Relaxed point defects in PtCu (R-3m)

Each is one defect in a periodic cell, named by the atoms that it adds and removes. Nearby atoms may have rearranged, and its site needn't be the most stable one. Unless it was free, the lattice is the bulk crystal's, which may come from another functional.

One Pt vacancy (Cu24Pt23), relaxed in r2SCAN:
47
Lattice="-8.1604 -4.7114 0 0 9.4228 0 -2.7201 3.1409 -8.4984" pbc="T T T"
Pt -5.387 3.139 -8.497
Pt -9.545 5.541 -8.497
Cu -8.178 -0.007 -6.386
Cu -9.525 2.345 -6.378
Cu -6.785 2.364 -6.378
Cu -4.03 2.381 -6.419
Cu -8.17 4.722 -6.376
Cu -5.426 4.699 -6.386
Cu -2.72 4.657 -6.42
Cu -9.564 7.094 -6.419
Cu -6.82 7.071 -6.379
Cu -4.079 7.052 -6.379
Cu -5.43 9.433 -6.379
Cu -2.717 9.44 -6.386
Pt -9.521 -0.785 -4.258
Pt -2.716 1.569 -4.257
Pt -4.079 3.924 -4.259
Pt -6.801 -0.783 -4.249
Pt -8.159 1.575 -4.249
Pt -5.435 1.573 -4.25
Pt -6.802 3.928 -4.24
Pt -8.165 6.283 -4.241
Pt -5.446 6.279 -4.249
Pt -2.721 6.278 -4.25
Pt -4.079 8.635 -4.249
Pt -1.359 8.637 -4.24
Cu -8.163 -1.587 -2.112
Cu -5.451 -1.58 -2.12
Cu -6.801 0.801 -2.119
Cu -4.061 0.782 -2.119
Cu -1.316 0.759 -2.079
Cu -2.71 3.131 -2.123
Cu -8.16 3.195 -2.078
Cu -5.454 3.153 -2.112
Cu -6.851 5.471 -2.079
Cu -4.095 5.489 -2.121
Cu -1.356 5.507 -2.12
Cu -2.703 7.86 -2.112
Pt -6.826 -2.398 0
Pt -4.08 -2.356 0
Pt -5.439 0 0.001
Pt -1.335 2.311 -0.001
Pt -4.08 2.356 0
Pt -5.494 4.713 -0.001
Pt -2.721 4.711 -0.001
Pt 0 4.711 0
Pt -1.334 7.11 0
